Relaxed structures from a DFT study of interstitial H in a stack of amorphous Al2O3 between TiN(001) electrodes

They can include metastable forms and reference structures, such as a clean host or a free molecule. Learned potentials proposed many of the starting structures, and made any amorphous part.

A periodic cell (Al68HN65O102Ti65), relaxed in r2SCAN:
301
Lattice="10.79 0 0 0 10.79 0 0.0712 -0.8978 25.9764" pbc="T T T"
N 6.674 0.222 0.046
N 8.294 2.716 0.024
Ti 10.273 3.112 0.015
Ti 1.207 5.696 0.021
Ti 9.508 7.324 0.045
N 0.832 7.703 0.019
N 9.12 9.35 0.035
Ti 8.698 0.621 0.066
Ti 2.064 1.434 0.079
Ti 5.496 6.501 0.061
N 7.477 6.91 0.076
Ti 2.893 8.156 0.095
Ti 7.118 8.983 0.131
Ti 0.349 9.699 0.117
Ti 4.633 10.627 0.092
Ti 1.661 3.555 2.035
N 3.743 3.972 2.034
Ti 3.331 6.043 2.01
Ti 6.648 0.249 2.147
N 8.725 0.652 2.146
Ti 0.007 1.08 2.106
N 2.079 1.477 2.096
Ti 4.148 1.899 2.053
N 6.229 2.314 2.08
Ti 8.306 2.728 2.132
N 10.376 3.144 2.087
Ti 5.818 4.388 2.091
N 7.879 4.798 2.098
Ti 9.947 5.206 2.078
N 1.248 5.625 2.078
N 5.404 6.462 2.11
Ti 7.466 6.87 2.145
N 9.546 7.289 2.131
Ti 0.845 7.689 2.125
N 2.91 8.116 2.122
Ti 4.986 8.543 2.095
N 7.059 8.956 2.13
Ti 2.501 10.188 2.085
N 4.573 10.617 2.114
Ti 9.137 9.357 2.171
N 0.424 9.775 2.151
N 1.735 3.509 4.128
N 9.884 5.258 4.142
N 6.65 0.239 4.248
N 10.794 1.075 4.223
Ti 2.082 1.473 4.18
N 4.161 1.893 4.197
Ti 6.232 2.312 4.226
N 8.312 2.728 4.225
Ti 10.385 3.159 4.211
Ti 3.749 3.968 4.187
N 5.812 4.385 4.199
Ti 7.869 4.8 4.229
Ti 1.257 5.618 4.232
N 3.316 6.04 4.203
Ti 5.381 6.458 4.204
N 7.47 6.882 4.245
Ti 2.907 8.115 4.213
N 4.986 8.535 4.203
Ti 0.424 9.775 4.24
N 2.495 10.19 4.208
Ti 4.561 10.615 4.206
Ti 8.734 0.654 4.256
Ti 9.554 7.29 4.255
N 0.831 7.695 4.256
Ti 7.061 8.954 4.259
N 9.133 9.369 4.277
H 0.444 4.407 5.297
N 4.564 -0.176 6.309
N 2.078 1.492 6.298
Ti 4.154 1.915 6.332
N 6.228 2.307 6.303
Ti 8.296 2.713 6.336
Ti 1.648 3.586 6.314
N 3.727 3.968 6.288
Ti 5.791 4.378 6.302
N 7.902 4.806 6.326
Ti 10.021 5.207 6.292
N 5.401 6.462 6.311
N 2.914 8.121 6.341
Ti 4.98 8.537 6.32
N 7.059 8.947 6.342
N 0.42 9.78 6.344
Ti 2.494 10.195 6.334
Ti 6.644 0.217 6.352
N 8.716 0.647 6.371
Ti 10.793 1.047 6.352
N 10.332 3.069 6.415
N 1.319 5.731 6.429
Ti 3.354 6.033 6.373
Ti 7.468 6.887 6.361
N 9.551 7.277 6.368
Ti 0.834 7.729 6.375
Ti 9.134 9.368 6.378
Ti 4.492 -0.241 8.343
Ti 2.007 1.415 8.329
Ti 6.292 2.385 8.322
Ti 3.816 3.968 8.324
Ti 7.897 4.753 8.345
Ti 5.406 6.458 8.347
Ti 8.801 0.705 8.415
Ti 10.289 3.164 8.445
N 5.828 4.381 8.436
N 9.958 5.234 8.401
Ti 1.211 5.654 8.389
Ti 9.566 7.233 8.377
Ti 2.957 8.186 8.417
N 4.983 8.534 8.447
Ti 6.977 8.936 8.368
Ti 0.464 9.788 8.389
N 6.639 0.231 8.548
N 10.794 1.063 8.517
N 4.155 1.899 8.506
N 8.306 2.724 8.51
N 1.653 3.574 8.5
N 2.478 10.206 8.483
N 3.361 6.035 8.597
N 7.479 6.866 8.611
N 9.141 9.342 8.596
N 0.821 7.687 8.675
Al 6.575 0.36 10.427
Al 4.133 1.897 10.434
Al 1.642 3.495 10.429
O 3.53 3.887 10.448
O 4.655 -0.05 10.475
O 2.197 1.603 10.462
O 6.096 2.228 10.488
O 10.611 3.577 10.518
Al 3.547 5.865 10.51
Al 7.222 6.817 10.51
O 7.223 8.804 10.522
O 8.516 0.341 10.606
O 7.874 5.004 10.629
O 5.41 6.413 10.629
O 2.819 8.13 10.564
Al 9.137 9.313 10.585
O 0.291 9.61 10.621
Al 0.927 7.78 10.704
O 1.575 5.809 10.755
O 9.666 7.489 10.891
Al 1.225 0.238 11.185
Al 6.837 3.646 11.316
Al 3.778 9.391 11.376
Al 9.374 4.352 11.458
O 8.358 2.897 11.944
O 10.728 1.131 12.042
Al 8.917 1.195 12.127
O 6.628 0.05 12.203
O 4.346 1.898 12.246
O 1.672 3.436 12.237
O 2.478 10.308 12.236
O 3.581 6.012 12.327
Al 6.861 9.004 12.329
O 7.266 7.096 12.382
O 5.058 8.619 12.425
Al 5.352 6.455 12.535
O 8.728 9.175 12.55
O 5.966 4.584 12.571
Al 1.833 5.894 12.567
O 0.965 7.516 12.675
O 9.761 5.453 12.847
Al 9.177 7.269 12.756
Al 3.11 2.787 13.003
Al 0.601 2.294 13.141
Al 5.535 0.957 13.221
O 8.877 0.645 13.852
O 2.054 1.617 13.856
O 1.483 5.028 14.037
Al 2.676 -0.159 14.103
O 4.497 -0.088 14.126
O 6.403 2.164 14.071
Al 5.713 3.707 14.07
O 10.122 2.956 14.165
O 3.918 3.666 14.283
O 5.195 7.001 14.294
Al 1.309 8.288 14.266
O 2.978 8.77 14.349
Al 4.778 8.821 14.381
Al 8.605 9.688 14.355
Al 10.595 4.683 14.48
O 6.783 9.414 14.515
O 9.303 7.973 14.583
O 0.791 9.981 14.667
Al 9.096 1.687 15.276
O 6.264 4.747 15.392
Al 2.619 4.087 15.474
O 9.406 5.459 15.548
Al 4.933 5.955 15.628
O 0.875 7.167 15.55
O 3.208 5.672 15.941
O 2.681 0.472 15.97
O 0.922 3.962 16.048
O 8.386 -0.117 16.145
Al 9.95 7.14 16.119
Al 0.968 0.09 16.155
Al 7.934 4.722 16.185
Al 6.438 10.088 16.242
O 8.114 2.886 16.284
O 4.908 9.076 16.288
O 10.571 1.43 16.364
O 5.802 1.018 16.629
Al 4.014 1.329 16.753
O 3.464 3.053 16.861
Al 1.817 6.254 16.936
O 5.176 6.539 17.241
O 9.867 8.61 17.239
Al 0.35 2.881 17.275
Al 6.814 2.258 17.416
Al 4.2 8.021 17.532
O 7.751 5.72 17.561
O 2.445 7.822 17.636
O 1.064 -0.594 17.801
O 0.183 6.548 17.759
O 7.055 9.432 17.846
Al 8.779 9.89 17.769
O 6.007 3.656 18.126
Al 0.736 8.4 18.11
Al 6.194 5.455 18.217
O 1.934 4.963 18.276
O 3.83 0.743 18.392
O 1.526 2.204 18.406
O 10.065 3.774 18.375
Al 2.85 3.488 18.585
Al 2.085 0.549 18.674
O 7.9 1.49 18.699
Al 0.216 5.277 19.082
O 4.76 8.101 19.201
Al 8.916 2.838 19.349
Al 6.308 8.892 19.36
O 9.272 9.962 19.515
O 5.467 5.51 19.821
O 0.475 8.323 19.871
O 9.64 6.171 20.024
O 5.731 1.91 20.079
O 3.74 3.321 20.099
O 7.756 3.881 20.134
O 5.759 -0.475 20.176
Al 4.323 0.737 20.206
Al 6.988 0.784 20.197
Al 5.7 3.684 20.154
O 7.541 7.988 20.177
Al 9.433 8.012 20.238
O 2.48 0.23 20.278
O 10.014 1.945 20.416
Al 4.503 6.844 20.516
O 0.914 4.473 20.598
O 2.776 6.729 20.687
Al 9.657 0.245 20.929
Al 8.653 5.115 21.047
Al 1.713 8.041 21.138
Al 0.203 3.059 21.481
O 7.985 0.367 21.574
Al 1.653 5.421 21.933
O 5.357 7.563 21.878
O 0.172 0.038 22.023
Al 2.024 0.377 21.973
O 3.991 1.107 21.981
O 1.73 2.318 22.04
Al 3.776 3.096 22.028
O 5.567 3.702 21.983
Al 7.274 7.69 21.972
O 9.163 8.198 21.997
O 9.667 4.093 22.063
O 7.488 5.91 22.061
O 2.38 9.318 22.096
O 0.821 6.948 22.224
O 3.227 4.832 22.446
Al 6.604 4.676 23.062
Al 10.347 7.672 23.22
Al 7.409 -0.204 23.278
O 6.837 8.824 23.336
O 0.957 4.417 23.567
Al 5.067 8.155 23.604
Al 4.425 0.881 23.784
O 6.213 0.969 23.825
O 3.566 2.647 23.842
Al 9.793 4.495 23.842
Al 10.728 0.13 23.881
O 1.988 0.356 23.856
O 10.682 2.019 23.928
Al 1.625 2.651 23.91
Al 3.727 5.632 23.917
O 5.481 5.712 23.939
O 3.304 7.397 23.858
Al 2.461 9.197 23.899
O 4.295 9.778 23.902
O 8.971 -0.224 24.015
O 7.973 4.048 23.98
O 9.655 6.295 24.004
O 0.509 8.982 24
N 3.382 5.167 25.712
N 4.234 0.973 25.829
N 10.019 4.296 25.826
N 5.134 7.71 25.804
N 10.859 0.145 25.931
N 1.731 2.652 25.856
Ti 3.903 3.06 25.947
N 5.885 3.489 25.92
N 2.539 9.273 25.895
Ti 6.377 1.404 25.955
Ti 7.884 3.875 25.956

A periodic cell (Al68HN65O102Ti65), relaxed in r2SCAN:
301
Lattice="10.79 0 0 0 10.79 0 0.0712 -0.8978 25.9764" pbc="T T T"
N 6.673 0.223 0.045
N 8.295 2.714 0.029
Ti 10.278 3.111 0.014
Ti 1.207 5.7 0.018
Ti 9.507 7.316 0.047
N 0.835 7.704 0.011
N 9.119 9.346 0.031
Ti 8.692 0.617 0.062
Ti 2.068 1.436 0.083
Ti 5.504 6.497 0.062
N 7.48 6.906 0.078
Ti 2.901 8.162 0.094
Ti 7.118 8.979 0.131
Ti 0.35 9.695 0.112
Ti 4.635 10.63 0.093
Ti 1.662 3.565 2.035
N 3.747 3.977 2.034
Ti 3.336 6.046 2.007
Ti 6.648 0.246 2.146
N 8.721 0.645 2.139
Ti 10.79 1.075 2.102
N 2.075 1.484 2.11
Ti 4.149 1.906 2.057
N 6.231 2.313 2.084
Ti 8.308 2.723 2.134
N 10.379 3.139 2.089
Ti 5.827 4.392 2.095
N 7.891 4.796 2.106
Ti 9.956 5.202 2.084
N 1.253 5.632 2.06
N 5.409 6.464 2.11
Ti 7.472 6.866 2.15
N 9.553 7.281 2.137
Ti 0.85 7.689 2.115
N 2.91 8.12 2.119
Ti 4.987 8.543 2.095
N 7.061 8.952 2.13
N 0.424 9.768 2.142
Ti 2.495 10.192 2.087
N 4.57 10.618 2.115
Ti 9.141 9.349 2.166
N 1.717 3.633 4.127
N 6.645 0.237 4.248
N 10.747 0.983 4.164
Ti 2.068 1.488 4.206
N 4.151 1.902 4.202
Ti 6.23 2.314 4.23
N 8.316 2.725 4.226
Ti 10.404 3.138 4.221
Ti 3.747 3.98 4.184
N 5.819 4.387 4.2
Ti 7.888 4.793 4.235
N 9.97 5.207 4.206
Ti 1.267 5.648 4.198
N 3.332 6.05 4.193
Ti 5.388 6.457 4.203
N 7.479 6.874 4.249
N 0.834 7.7 4.248
Ti 2.914 8.114 4.202
N 4.986 8.536 4.202
Ti 0.422 9.756 4.233
N 2.492 10.199 4.21
Ti 4.564 10.622 4.212
Ti 8.718 0.649 4.251
Ti 9.557 7.282 4.257
Ti 7.06 8.949 4.259
N 9.127 9.358 4.274
H 0.82 2.331 5.296
N 4.569 -0.184 6.314
Ti 0.024 1.099 6.314
Ti 4.173 1.912 6.336
N 6.234 2.31 6.305
Ti 8.29 2.723 6.337
Ti 1.653 3.544 6.309
N 3.727 3.971 6.286
Ti 5.795 4.386 6.302
N 7.888 4.811 6.331
Ti 9.986 5.243 6.326
N 1.258 5.621 6.321
N 5.394 6.459 6.309
N 2.909 8.11 6.332
Ti 4.98 8.528 6.318
N 7.06 8.95 6.341
N 0.416 9.787 6.347
Ti 2.495 10.173 6.336
Ti 6.645 0.214 6.352
N 8.734 0.652 6.368
N 2.165 1.424 6.363
N 10.297 3.21 6.43
Ti 3.32 6.034 6.372
Ti 7.474 6.896 6.361
N 9.551 7.291 6.365
Ti 0.834 7.692 6.384
Ti 9.141 9.361 6.379
Ti 4.497 -0.251 8.346
Ti 2.009 1.413 8.343
Ti 6.292 2.387 8.326
Ti 3.809 3.964 8.323
Ti 5.394 6.456 8.341
Ti 8.81 0.719 8.405
Ti 10.284 3.196 8.448
N 5.82 4.383 8.437
Ti 7.888 4.761 8.355
N 9.954 5.248 8.425
Ti 1.218 5.663 8.359
Ti 9.562 7.237 8.386
Ti 2.954 8.17 8.414
N 4.983 8.529 8.446
Ti 6.979 8.937 8.366
Ti 0.469 9.778 8.38
N 6.642 0.233 8.544
N 10.796 1.066 8.49
N 4.158 1.896 8.512
N 8.305 2.735 8.512
N 1.651 3.575 8.497
N 2.481 10.196 8.485
N 3.355 6.03 8.591
N 7.47 6.868 8.613
N 9.142 9.35 8.595
N 0.821 7.689 8.662
Al 6.578 0.357 10.424
Al 4.133 1.895 10.435
Al 1.639 3.521 10.429
O 3.528 3.889 10.447
O 4.657 -0.056 10.476
O 2.197 1.603 10.466
O 6.096 2.226 10.489
O 10.606 3.573 10.524
Al 3.541 5.872 10.508
Al 7.209 6.819 10.507
O 7.223 8.809 10.519
O 8.519 0.346 10.603
O 7.867 5.006 10.632
O 5.403 6.415 10.63
O 2.817 8.116 10.562
Al 9.139 9.319 10.58
O 0.293 9.613 10.616
Al 0.919 7.778 10.701
O 1.571 5.793 10.752
O 9.677 7.494 10.884
Al 1.226 0.238 11.189
Al 6.832 3.645 11.318
Al 3.777 9.383 11.371
Al 9.368 4.354 11.457
O 8.355 2.899 11.946
O 10.726 1.129 12.042
Al 8.915 1.197 12.126
O 6.631 0.05 12.202
O 4.347 1.896 12.245
O 1.671 3.439 12.238
O 2.479 10.3 12.234
O 3.575 6.013 12.327
Al 6.862 9.004 12.326
O 7.268 7.098 12.377
O 5.058 8.617 12.423
Al 5.345 6.455 12.535
O 8.731 9.175 12.546
O 5.961 4.585 12.572
Al 1.828 5.888 12.565
O 0.963 7.513 12.671
O 9.76 5.455 12.845
Al 9.18 7.271 12.75
Al 3.108 2.786 13
Al 0.599 2.294 13.138
Al 5.536 0.955 13.219
O 2.053 1.613 13.848
O 8.877 0.645 13.852
O 1.481 5.03 14.04
Al 2.677 -0.162 14.1
O 4.498 -0.09 14.123
O 6.401 2.164 14.07
Al 5.71 3.706 14.07
O 10.121 2.955 14.164
O 3.914 3.664 14.282
O 5.195 7.001 14.293
Al 1.311 8.286 14.263
O 2.979 8.767 14.347
Al 4.778 8.82 14.38
Al 8.606 9.687 14.351
Al 10.593 4.681 14.48
O 6.785 9.414 14.514
O 9.305 7.974 14.581
O 0.793 9.98 14.665
Al 9.096 1.684 15.278
O 6.263 4.746 15.392
Al 2.618 4.088 15.473
O 9.406 5.46 15.548
Al 4.933 5.956 15.629
O 0.876 7.168 15.55
O 3.208 5.672 15.941
O 2.683 0.474 15.966
O 0.921 3.96 16.048
O 8.387 -0.114 16.146
Al 9.951 7.141 16.117
Al 0.97 0.089 16.153
Al 7.934 4.723 16.184
Al 6.439 10.089 16.242
O 8.115 2.886 16.284
O 4.909 9.076 16.287
O 10.573 1.429 16.364
O 5.802 1.018 16.629
Al 4.013 1.329 16.752
O 3.465 3.054 16.861
Al 1.818 6.255 16.935
O 5.176 6.54 17.241
O 9.868 8.611 17.238
Al 0.35 2.879 17.275
Al 6.814 2.258 17.416
Al 4.2 8.022 17.533
O 7.751 5.721 17.56
O 2.446 7.822 17.636
O 1.066 -0.594 17.8
O 0.183 6.549 17.759
O 7.056 9.432 17.846
Al 8.78 9.891 17.77
O 6.007 3.656 18.126
Al 0.737 8.401 18.11
Al 6.195 5.456 18.218
O 1.934 4.964 18.276
O 3.831 0.742 18.392
O 1.527 2.205 18.406
O 10.066 3.775 18.375
Al 2.85 3.489 18.585
Al 2.085 0.55 18.674
O 7.901 1.491 18.699
Al 0.217 5.278 19.082
O 4.761 8.101 19.202
Al 8.917 2.839 19.35
Al 6.309 8.892 19.36
O 9.273 9.963 19.515
O 5.468 5.51 19.822
O 0.476 8.324 19.872
O 9.642 6.171 20.024
O 5.731 1.91 20.078
O 3.741 3.323 20.099
O 7.757 3.882 20.134
O 5.761 -0.475 20.177
Al 4.323 0.737 20.206
Al 6.989 0.785 20.196
Al 5.702 3.684 20.154
O 7.543 7.988 20.178
Al 9.434 8.012 20.24
O 2.48 0.231 20.278
O 10.016 1.946 20.415
Al 4.504 6.844 20.517
O 0.916 4.475 20.598
O 2.777 6.729 20.688
Al 9.659 0.247 20.928
Al 8.654 5.116 21.047
Al 1.714 8.042 21.14
Al 0.206 3.06 21.48
O 7.987 0.37 21.573
Al 1.656 5.422 21.932
O 5.359 7.562 21.879
O 0.174 0.039 22.024
Al 2.025 0.379 21.974
O 3.992 1.108 21.981
O 1.731 2.319 22.041
Al 3.778 3.097 22.029
O 5.569 3.701 21.983
Al 7.275 7.689 21.973
O 9.164 8.196 21.999
O 9.668 4.092 22.063
O 7.49 5.909 22.063
O 2.382 9.319 22.096
O 0.823 6.949 22.226
O 3.229 4.833 22.447
Al 6.608 4.672 23.064
Al 10.348 7.67 23.223
Al 7.409 -0.201 23.276
O 6.837 8.828 23.333
O 0.957 4.416 23.566
Al 5.068 8.16 23.602
Al 4.426 0.883 23.783
O 6.214 0.971 23.825
O 3.568 2.646 23.842
Al 9.794 4.492 23.841
Al 10.73 0.129 23.882
O 1.99 0.357 23.858
O 10.684 2.018 23.93
Al 1.627 2.652 23.91
Al 3.732 5.634 23.918
O 5.486 5.707 23.941
O 3.309 7.399 23.857
Al 2.462 9.2 23.9
O 4.296 9.781 23.902
O 8.971 -0.223 24.013
O 7.976 4.044 23.983
O 9.655 6.291 24.004
O 0.51 8.983 23.998
N 3.386 5.169 25.711
N 4.236 0.975 25.831
N 10.021 4.293 25.827
N 5.136 7.711 25.805
N 10.859 0.144 25.93
N 1.733 2.654 25.857
Ti 3.906 3.057 25.949
N 5.89 3.488 25.923
N 2.541 9.276 25.896
Ti 6.374 1.406 25.956
Ti 7.893 3.873 25.962

A periodic cell (Al68HN65O102Ti65), relaxed in r2SCAN:
301
Lattice="10.79 0 0 0 10.79 0 0.0712 -0.8978 25.9764" pbc="T T T"
N 6.675 0.223 0.045
N 8.294 2.715 0.024
Ti 10.277 3.104 0.012
Ti 1.211 5.696 0.016
Ti 9.514 7.321 0.045
N 0.833 7.702 0.018
N 9.12 9.347 0.036
Ti 8.696 0.619 0.065
Ti 2.066 1.438 0.083
Ti 5.499 6.496 0.057
N 7.478 6.91 0.077
Ti 2.894 8.158 0.093
Ti 7.12 8.982 0.127
Ti 0.347 9.699 0.118
Ti 4.636 10.63 0.091
Ti 1.661 3.555 2.038
N 3.742 3.973 2.04
Ti 3.329 6.043 2
Ti 6.646 0.253 2.145
N 8.726 0.648 2.147
Ti 0.009 1.071 2.106
N 2.079 1.48 2.101
Ti 4.147 1.902 2.058
N 6.229 2.316 2.081
Ti 8.311 2.725 2.132
N 10.38 3.134 2.075
Ti 5.82 4.39 2.096
N 7.89 4.798 2.108
Ti 9.962 5.194 2.072
N 1.256 5.625 2.059
N 5.402 6.464 2.104
Ti 7.471 6.869 2.144
N 9.551 7.279 2.146
Ti 0.847 7.689 2.126
N 2.909 8.118 2.12
Ti 4.984 8.546 2.088
N 7.058 8.959 2.125
Ti 2.498 10.191 2.085
N 4.571 10.62 2.113
Ti 9.138 9.355 2.172
N 0.426 9.77 2.151
N 10.049 5.155 4.134
N 6.647 0.244 4.247
N 10.794 1.063 4.223
Ti 2.081 1.478 4.186
N 4.157 1.903 4.2
Ti 6.234 2.313 4.229
N 8.309 2.733 4.224
Ti 10.389 3.134 4.192
N 1.672 3.549 4.188
Ti 3.738 3.972 4.188
N 5.819 4.389 4.202
Ti 7.894 4.811 4.242
Ti 1.277 5.628 4.202
N 3.323 6.043 4.195
Ti 5.366 6.461 4.197
N 7.398 6.922 4.197
Ti 2.911 8.116 4.203
N 4.981 8.543 4.198
Ti 0.421 9.778 4.244
N 2.495 10.194 4.209
Ti 4.56 10.621 4.206
Ti 8.729 0.657 4.257
Ti 9.55 7.255 4.284
N 0.828 7.695 4.257
Ti 7.058 8.963 4.255
N 9.135 9.358 4.282
H 8.748 6.065 5.314
N 4.565 -0.177 6.308
Ti 10.801 1.067 6.345
N 2.078 1.484 6.296
Ti 4.144 1.912 6.33
N 6.227 2.308 6.308
Ti 8.31 2.699 6.333
N 10.384 3.159 6.343
Ti 1.673 3.571 6.332
N 3.73 3.969 6.283
Ti 5.776 4.38 6.305
Ti 9.962 5.249 6.299
N 1.246 5.629 6.323
N 5.403 6.466 6.309
Ti 7.49 6.89 6.339
N 2.912 8.117 6.333
Ti 4.967 8.53 6.321
N 7.056 8.944 6.343
Ti 2.492 10.203 6.335
Ti 6.643 0.218 6.353
N 8.721 0.653 6.367
N 7.84 4.729 6.384
Ti 3.326 6.025 6.377
Ti 0.864 7.7 6.374
Ti 9.138 9.393 6.383
N 0.426 9.781 6.353
N 9.613 7.386 6.463
Ti 4.489 -0.242 8.342
Ti 2.009 1.425 8.333
Ti 6.29 2.378 8.324
Ti 3.802 3.962 8.324
Ti 5.389 6.451 8.341
Ti 8.81 0.719 8.416
Ti 10.3 3.182 8.424
N 5.82 4.376 8.441
Ti 7.889 4.745 8.361
N 9.964 5.238 8.402
Ti 1.226 5.657 8.358
Ti 9.57 7.232 8.411
Ti 2.957 8.181 8.416
N 4.982 8.533 8.447
Ti 6.973 8.943 8.367
Ti 0.472 9.8 8.388
N 6.639 0.232 8.546
N 10.797 1.076 8.508
N 4.153 1.898 8.509
N 8.309 2.729 8.507
N 1.654 3.576 8.5
N 2.479 10.206 8.484
N 3.355 6.033 8.591
N 7.475 6.865 8.612
N 9.144 9.354 8.603
N 0.822 7.691 8.677
Al 6.573 0.36 10.427
Al 4.128 1.897 10.435
Al 1.633 3.519 10.43
O 4.654 -0.052 10.475
O 2.196 1.607 10.465
O 6.094 2.227 10.49
O 10.603 3.576 10.511
O 3.529 3.888 10.45
Al 3.543 5.86 10.51
Al 7.209 6.819 10.508
O 7.22 8.807 10.52
O 8.515 0.348 10.606
O 7.868 5.006 10.632
O 5.403 6.413 10.629
O 2.818 8.125 10.562
Al 9.138 9.322 10.585
O 0.293 9.616 10.623
Al 0.926 7.786 10.701
O 1.577 5.79 10.751
O 9.671 7.493 10.884
Al 1.227 0.244 11.188
Al 6.831 3.645 11.319
Al 3.777 9.389 11.373
Al 9.37 4.351 11.454
O 8.354 2.899 11.945
O 10.726 1.133 12.043
Al 8.915 1.199 12.128
O 6.626 0.049 12.203
O 4.344 1.897 12.246
O 1.666 3.44 12.239
O 2.478 10.306 12.236
O 3.577 6.012 12.328
Al 6.859 9.005 12.327
O 7.266 7.098 12.378
O 5.056 8.617 12.424
Al 5.345 6.456 12.536
O 8.728 9.175 12.546
O 5.961 4.586 12.573
Al 1.829 5.888 12.564
O 0.965 7.514 12.67
O 9.76 5.454 12.843
Al 9.177 7.27 12.751
Al 3.106 2.788 12.999
Al 0.598 2.295 13.142
Al 5.533 0.957 13.22
O 8.876 0.645 13.852
O 2.053 1.616 13.851
O 1.48 5.031 14.04
Al 2.676 -0.159 14.102
O 4.497 -0.089 14.126
O 6.4 2.165 14.069
Al 5.709 3.707 14.071
O 10.119 2.956 14.166
O 3.913 3.665 14.281
O 5.194 7.002 14.294
Al 1.309 8.287 14.263
O 2.978 8.769 14.348
Al 4.777 8.821 14.382
Al 8.604 9.688 14.352
Al 10.593 4.682 14.48
O 6.783 9.413 14.514
O 9.304 7.973 14.579
O 0.792 9.981 14.665
Al 9.094 1.685 15.278
O 6.262 4.747 15.393
Al 2.618 4.087 15.474
O 9.404 5.46 15.547
Al 4.933 5.956 15.63
O 0.875 7.169 15.55
O 3.208 5.672 15.942
O 2.681 0.473 15.968
O 0.921 3.96 16.047
O 8.385 -0.116 16.145
Al 9.95 7.141 16.117
Al 0.968 0.089 16.154
Al 7.933 4.722 16.185
Al 6.438 10.088 16.243
O 8.113 2.886 16.285
O 4.908 9.076 16.288
O 10.571 1.429 16.364
O 5.801 1.018 16.629
Al 4.013 1.329 16.753
O 3.464 3.053 16.861
Al 1.817 6.255 16.936
O 5.176 6.54 17.242
O 9.867 8.61 17.238
Al 0.35 2.879 17.275
Al 6.813 2.258 17.417
Al 4.2 8.022 17.534
O 7.751 5.72 17.561
O 2.445 7.822 17.637
O 1.065 -0.594 17.801
O 0.182 6.548 17.759
O 7.055 9.431 17.846
Al 8.779 9.89 17.77
O 6.006 3.656 18.127
Al 0.735 8.4 18.11
Al 6.194 5.456 18.218
O 1.933 4.963 18.276
O 3.83 0.741 18.392
O 1.527 2.203 18.406
O 10.065 3.773 18.375
Al 2.85 3.488 18.585
Al 2.085 0.549 18.674
O 7.901 1.49 18.699
Al 0.216 5.277 19.081
O 4.76 8.101 19.203
Al 8.917 2.838 19.35
Al 6.308 8.891 19.361
O 9.272 9.961 19.515
O 5.468 5.51 19.823
O 0.475 8.323 19.872
O 9.641 6.17 20.024
O 5.731 1.909 20.077
O 3.741 3.321 20.099
O 7.756 3.881 20.134
O 5.76 -0.476 20.177
Al 4.324 0.735 20.206
Al 6.989 0.784 20.197
Al 5.7 3.683 20.153
O 7.541 7.988 20.179
Al 9.433 8.011 20.24
O 2.481 0.229 20.278
O 10.015 1.945 20.417
Al 4.504 6.844 20.519
O 0.914 4.473 20.597
O 2.776 6.728 20.689
Al 9.658 0.245 20.929
Al 8.653 5.115 21.047
Al 1.713 8.041 21.14
Al 0.205 3.059 21.482
O 7.986 0.368 21.575
Al 1.656 5.422 21.93
O 5.358 7.561 21.881
O 0.173 0.036 22.023
Al 2.025 0.377 21.973
O 3.992 1.107 21.981
O 1.732 2.317 22.04
Al 3.777 3.095 22.028
O 5.569 3.699 21.982
Al 7.274 7.689 21.974
O 9.163 8.195 21.999
O 9.667 4.092 22.063
O 7.489 5.909 22.063
O 2.381 9.318 22.097
O 0.822 6.947 22.225
O 3.228 4.831 22.445
Al 6.607 4.672 23.061
Al 10.348 7.67 23.222
Al 7.409 -0.202 23.279
O 6.838 8.826 23.336
O 0.958 4.415 23.566
Al 5.068 8.157 23.608
Al 4.426 0.882 23.783
O 6.214 0.97 23.827
O 3.568 2.645 23.842
Al 9.795 4.492 23.842
Al 10.73 0.127 23.88
O 1.988 0.356 23.857
O 10.683 2.017 23.925
Al 1.627 2.648 23.909
Al 3.729 5.633 23.916
O 5.483 5.705 23.938
O 3.305 7.397 23.857
Al 2.461 9.198 23.901
O 4.295 9.78 23.903
O 8.971 -0.225 24.015
O 7.975 4.047 23.983
O 9.656 6.292 24.006
O 0.509 8.98 24.001
N 3.385 5.168 25.711
N 4.236 0.975 25.832
N 10.021 4.293 25.825
N 5.136 7.712 25.798
N 10.859 0.143 25.931
N 1.732 2.651 25.855
N 5.888 3.489 25.922
N 2.539 9.274 25.896
Ti 6.377 1.41 25.957
Ti 3.901 3.058 25.951
Ti 7.888 3.874 25.958
